Relaxed surfaces of Y2Sc2O (P4/mmm)

Miller indices refer to the conventional cell with roughly a = 5.1 Å, c = 4.3 Å. A slab's termination, or an adsorbate's site, needn't be the most stable one. Unless it was free, the lattice is the bulk crystal's, which may come from another functional.

A (100) slab (3 O, 6 Sc and 6 Y atoms), relaxed in r2SCAN with the first 5 atoms held:
15
Lattice="4.2292 0 0 0 5.0839 0 0 0 28.0098" pbc="T T F"
Sc 0 0 12.734
O 2.115 0 12.734
Y 2.115 2.542 12.734
Y 2.115 0 15.276
Sc 0 2.542 15.276
Sc 0 0 7.604
O 2.115 0 7.627
Y 2.115 2.542 7.726
Y 2.115 0 10.18
Sc 0 2.542 10.166
Sc 0 0 17.802
O 2.115 0 17.817
Y 2.115 2.542 17.837
Y 2.115 0 20.174
Sc 0 2.542 20.436

A (111) slab (12 O, 24 Sc and 24 Y atoms), relaxed in r2SCAN:
60
Lattice="6.6131 0 0 1.2037 12.0693 0 0 0 31.7344" pbc="T T F"
Y 2.63 4.657 9.044
Sc 5.949 4.751 8.965
Sc 3.304 10.664 9.043
O 5.641 0.629 9.073
Y 0.835 1.773 9.069
Sc 1.259 7.693 9.106
Y 4.655 7.745 9.107
Y 6.553 10.569 9.097
Sc 4.017 1.725 9.221
O 2.562 2.663 10.41
O 6.526 8.593 10.438
Sc 5.808 0.515 11.506
Sc 3.126 6.544 11.646
Sc 1.143 3.55 11.715
Sc 5.087 9.557 11.739
Y 2.496 0.529 11.821
Y 4.446 3.549 11.82
Y 6.445 6.545 11.811
Y 1.779 9.545 11.798
O 6.443 4.379 13.118
O 3.763 10.423 13.12
Y 6.498 2.188 14.438
Y 1.853 5.232 14.476
Y 3.796 8.23 14.474
Sc 7.091 8.253 14.545
Sc 2.45 11.26 14.542
Y 5.773 11.281 14.451
Sc 3.179 2.233 14.554
Sc 5.147 5.228 14.554
O 6.461 0.098 15.845
O 3.763 6.129 15.889
Sc 5.077 0.999 17.18
Sc 0.432 3.994 17.18
Sc 2.364 7.037 17.192
Sc 4.337 10.044 17.19
Y 1.758 0.996 17.259
Y 3.726 4.039 17.296
Y 5.655 7.015 17.284
Y 1.018 10.066 17.26
O 3.781 1.848 18.617
O 1.052 7.873 18.614
Y 5.778 2.678 19.914
Y 1.115 5.698 19.913
Y 3.036 8.751 19.936
Y 4.983 11.751 19.923
Sc 2.468 2.677 20.019
Sc 6.341 8.74 19.995
Sc 1.688 11.753 20.088
Sc 4.416 5.712 20.228
O 1.049 3.564 21.324
O 4.902 9.704 21.296
Sc 6.207 4.502 22.514
Y 4.875 7.728 22.637
Sc 3.556 10.604 22.628
Y 6.773 10.551 22.627
Y 0.981 1.57 22.69
Y 2.776 4.454 22.666
O 4.584 5.598 22.661
Sc 1.51 7.632 22.692
Sc 4.275 1.477 22.769

A (001) slab (4 O, 8 Sc and 8 Y atoms), relaxed in r2SCAN with the first 10 atoms held:
20
Lattice="5.0839 0 0 0 5.0839 0 0 0 30.1023" pbc="T T F"
Sc 0 0 11.879
Sc 2.542 2.542 11.879
O 0 0 13.994
Y 2.542 0 13.994
Y 0 2.542 13.994
Sc 0 0 16.108
Sc 2.542 2.542 16.108
O 0 0 18.223
Y 2.542 0 18.223
Y 0 2.542 18.223
Sc 2.542 2.542 7.559
Sc 0 0 7.738
O 0 0 9.749
Y 2.542 0 9.727
Y 0 2.542 9.727
Sc 2.542 2.542 20.278
Sc 0 0 20.351
Y 2.542 0 22.345
Y 0 2.542 22.345
O 0 0 22.432
